Relaxed surfaces of KTl3F4 (P4/nmm)

Miller indices refer to the conventional cell with roughly a = 3.7 Å, c = 23.9 Å. A slab's termination, or an adsorbate's site, needn't be the most stable one. Unless it was free, the lattice is the bulk crystal's, which may come from another functional.

A (001) slab (8 F, 2 K and 6 Tl atoms), relaxed in r2SCAN+rVV10 with the first 8 atoms held:
16
Lattice="3.6714 0 0 0 3.6714 0 0 0 36.7631" pbc="T T F"
K 0.918 0.918 13.978
F 2.754 2.754 14.096
F 0.918 0.918 16.577
K 2.754 2.754 16.695
Tl 0.918 0.918 19.73
F 2.754 2.754 20.445
F 0.918 0.918 22.169
Tl 2.754 2.754 22.893
Tl 0.918 0.918 7.773
F 2.754 2.754 8.5
F 0.918 0.918 10.214
Tl 2.754 2.754 10.936
Tl 0.918 0.918 25.839
F 2.754 2.754 26.597
F 0.918 0.918 28.254
Tl 2.754 2.754 29.009

A (112) slab (40 F, 10 K and 30 Tl atoms), relaxed in r2SCAN+rVV10 with the first 32 atoms held:
80
Lattice="5.1921 0 0 0 24.6758 0 0 0 28.8918" pbc="T T F"
F 0 10.696 12.084
Tl 2.596 11.429 12.241
F 2.596 23.431 12.169
K 0 23.545 12.194
Tl 2.596 1.837 12.832
Tl 0 14.284 12.856
F 0 2.536 12.983
F 2.596 14.992 13.008
F 2.596 4.221 13.345
F 0 16.678 13.371
Tl 0 4.929 13.498
Tl 2.596 17.377 13.521
Tl 2.596 7.784 14.112
K 0 20.344 14.16
F 2.596 20.458 14.185
F 0 8.518 14.27
F 2.596 10.149 14.621
F 0 22.884 14.707
K 2.596 22.999 14.732
Tl 0 10.883 14.779
Tl 0 1.29 15.37
Tl 2.596 13.738 15.394
F 2.596 1.989 15.521
F 0 14.446 15.546
F 0 3.675 15.883
F 2.596 16.131 15.909
Tl 2.596 4.383 16.036
Tl 0 16.83 16.059
Tl 0 7.238 16.65
K 2.596 19.798 16.698
F 0 19.912 16.723
F 2.596 7.972 16.808
Tl 0 16.653 7.299
F 2.596 16.586 7.867
Tl 2.596 19.184 7.966
F 0 18.929 8.518
K 0 21.578 9.041
Tl 2.596 8.99 9.065
F 2.596 21.609 9.124
F 0 9.605 9.358
F 0 16.035 9.642
F 2.596 11.283 9.673
F 0 24.091 9.699
K 2.596 24.13 9.679
Tl 0 11.95 9.76
Tl 2.596 15.59 10.045
Tl 0 2.435 10.263
F 2.596 18.295 10.333
F 2.596 3.004 10.5
F 0 4.758 10.934
Tl 0 18.246 10.948
Tl 2.596 5.371 10.957
Tl 0 8.286 11.562
F 2.596 9.028 11.648
K 2.596 20.828 11.594
F 0 21.02 11.583
F 0 9.639 17.243
Tl 2.596 10.382 17.329
F 2.596 22.323 17.308
K 0 22.515 17.298
Tl 2.596 0.422 17.943
Tl 0 13.296 17.934
F 2.596 13.909 17.958
F 0 15.663 18.391
F 0 0.372 18.559
Tl 2.596 16.232 18.629
Tl 0 3.077 18.846
Tl 2.596 6.717 19.132
F 2.596 2.632 19.25
F 0 7.384 19.219
K 0 19.213 19.213
F 2.596 19.252 19.193
F 2.596 9.062 19.534
Tl 0 9.677 19.826
F 0 21.734 19.768
K 2.596 21.765 19.851
F 2.596 24.414 20.373
Tl 0 24.159 20.926
F 0 2.082 21.024
Tl 2.596 2.014 21.593

A (001) slab (8 F, 2 K and 6 Tl atoms), relaxed in r2SCAN+rVV10 with the first 8 atoms held:
16
Lattice="3.6714 0 0 0 3.6714 0 0 0 36.6483" pbc="T T F"
Tl 0.918 0.918 13.531
F 2.754 2.754 14.246
F 0.918 0.918 15.97
Tl 2.754 2.754 16.695
Tl 0.918 0.918 19.615
F 2.754 2.754 20.365
F 0.918 0.918 22.034
Tl 2.754 2.754 22.785
K 0.918 0.918 7.771
F 2.754 2.754 7.842
F 0.918 0.918 10.367
K 2.754 2.754 10.463
Tl 0.918 0.918 25.715
F 2.754 2.754 26.473
F 0.918 0.918 28.129
Tl 2.754 2.754 28.883

A (113) slab (40 F, 10 K and 30 Tl atoms), relaxed in r2SCAN+rVV10 with the first 40 atoms held:
80
Lattice="5.1921 0 0 2.5961 25.3494 0 0 0 30.0852" pbc="T T F"
F 2.596 2.912 12.201
K 2.596 19.67 12.155
F 5.192 19.782 12.191
Tl 5.192 3.602 12.423
Tl 5.192 12.974 12.721
F 2.596 13.663 12.944
F 2.596 22.143 12.953
K 5.192 22.255 12.989
Tl 2.596 6.381 13.32
F 5.192 15.304 13.473
F 5.192 7.095 13.551
Tl 2.596 15.984 13.693
Tl 2.596 25.143 13.922
F 2.596 0.474 14.142
F 2.596 8.683 14.064
Tl 5.192 9.397 14.294
K 5.192 18.873 14.625
F 5.192 2.115 14.671
F 2.596 18.984 14.661
Tl 2.596 2.804 14.894
Tl 2.596 12.176 15.191
F 5.192 12.866 15.414
F 5.192 21.346 15.424
K 2.596 21.457 15.46
Tl 5.192 5.583 15.791
F 2.596 14.506 15.944
F 2.596 6.297 16.021
Tl 5.192 15.187 16.163
Tl 5.192 24.346 16.392
F 5.192 7.886 16.534
F 2.596 25.026 16.612
Tl 2.596 8.6 16.765
F 2.596 1.317 17.142
K 2.596 18.075 17.096
F 5.192 18.187 17.132
Tl 5.192 2.007 17.364
Tl 5.192 11.379 17.662
F 2.596 12.068 17.885
F 2.596 20.548 17.894
K 5.192 20.66 17.93
Tl 5.192 15.861 7.44
F 2.596 15.749 7.997
Tl 2.596 8.29 8.429
Tl 2.596 18.324 8.358
F 5.192 8.852 8.79
F 5.192 18.003 8.869
F 2.596 10.491 9.329
Tl 5.192 11.143 9.443
F 5.192 15.016 9.715
K 5.192 20.572 9.681
F 2.596 20.619 9.752
Tl 2.596 14.546 10.065
K 2.596 23.079 10.531
F 2.596 17.212 10.626
F 5.192 22.995 10.551
Tl 5.192 7.28 10.823
F 2.596 7.979 10.995
Tl 5.192 17.103 11.231
Tl 2.596 0.669 11.431
F 5.192 9.609 11.609
F 5.192 1.269 11.766
Tl 2.596 10.291 11.885
Tl 2.596 4.835 18.24
F 5.192 13.705 18.318
F 5.192 5.51 18.352
Tl 2.596 14.307 18.66
F 2.596 7.126 18.877
Tl 2.596 23.161 18.89
Tl 5.192 7.736 19.17
K 5.192 17.181 19.524
F 2.596 17.263 19.507
F 5.192 22.938 19.515
Tl 2.596 0.191 20.041
F 5.192 19.626 20.316
K 2.596 19.673 20.383
F 2.596 25.172 20.508
F 2.596 22.19 21.22
Tl 5.192 21.839 21.781
F 5.192 24.413 22.141
Tl 2.596 24.275 22.737

A (111) slab (32 F, 8 K and 24 Tl atoms), relaxed in r2SCAN+rVV10 with the first 24 atoms held:
64
Lattice="5.1921 0 0 2.5961 24.2627 0 0 0 25.5721" pbc="T T F"
K 2.596 21.94 11.024
F 5.192 22.057 11.037
F 5.192 0.261 11.302
K 2.596 0.378 11.315
Tl 5.192 3.396 11.64
F 2.596 4.107 11.716
F 5.192 5.821 11.901
Tl 2.596 6.541 11.978
Tl 5.192 9.445 12.291
F 2.596 10.191 12.371
F 5.192 11.85 12.55
Tl 2.596 12.596 12.63
Tl 5.192 15.499 12.942
F 2.596 16.22 13.02
F 5.192 17.934 13.204
Tl 2.596 18.645 13.281
K 5.192 21.662 13.606
F 2.596 21.779 13.618
K 5.192 0.1 13.896
F 5.192 24.246 13.884
Tl 2.596 3.118 14.221
F 5.192 3.829 14.297
F 2.596 5.543 14.482
Tl 5.192 6.263 14.559
Tl 5.192 17.395 7.07
Tl 2.596 19.984 7.51
F 2.596 17.383 7.674
F 5.192 19.766 8.114
K 5.192 22.422 8.427
F 2.596 22.486 8.476
F 2.596 0.727 8.795
K 5.192 0.783 8.761
Tl 2.596 3.745 9.016
F 5.192 4.305 9.197
Tl 5.192 6.722 9.423
F 5.192 16.958 9.429
F 2.596 6.133 9.462
Tl 2.596 9.806 9.762
F 5.192 10.461 9.927
Tl 2.596 16.67 9.947
F 2.596 19.359 9.927
F 2.596 12.171 10.143
Tl 5.192 12.849 10.082
Tl 5.192 19.276 10.584
Tl 2.596 9.158 14.882
F 5.192 9.889 15.022
Tl 5.192 12.344 15.226
F 2.596 11.588 15.256
Tl 2.596 15.333 15.446
F 5.192 15.923 15.379
F 2.596 17.786 15.645
Tl 5.192 18.331 15.822
K 2.596 21.391 16.193
F 5.192 21.453 16.151
F 2.596 23.929 16.423
K 5.192 24.025 16.474
Tl 5.192 2.887 16.801
F 2.596 3.499 16.803
F 5.192 5.279 16.935
Tl 2.596 5.897 17.095
Tl 5.192 8.953 17.439
F 2.596 9.601 17.434
F 5.192 11.337 17.575
Tl 2.596 11.949 17.791
